Relaxed crystal structures

PrCuSi (P63/mmc), relaxed in r2SCAN:
{"group": "P6_3/mmc", "cell": {"a": 4.179, "c": 8.216}, "sites": [["Pr", "2a", 0, 0, 0], ["Cu", "2c", "1/3", "2/3", 0.25], ["Si", "2d", "1/3", "2/3", 0.75]]}

CaCdSi (P63/mmc), relaxed in r2SCAN:
{"group": "P6_3/mmc", "cell": {"a": 4.479, "c": 8.089}, "sites": [["Ca", "2a", 0, 0, 0], ["Cd", "2c", "1/3", "2/3", 0.25], ["Si", "2d", "1/3", "2/3", 0.75]]}

AcCuSi (P63/mmc), relaxed in PBEsol:
{"group": "P6_3/mmc", "cell": {"a": 4.232, "c": 8.689}, "sites": [["Ac", "2a", 0, 0, 0], ["Cu", "2c", "1/3", "2/3", 0.25], ["Si", "2d", "1/3", "2/3", 0.75]]}

CaZnSi (P63/mmc), relaxed in PBEsol:
{"group": "P6_3/mmc", "cell": {"a": 4.181, "c": 8.072}, "sites": [["Ca", "2a", 0, 0, 0], ["Zn", "2c", "1/3", "2/3", 0.25], ["Si", "2d", "1/3", "2/3", 0.75]]}
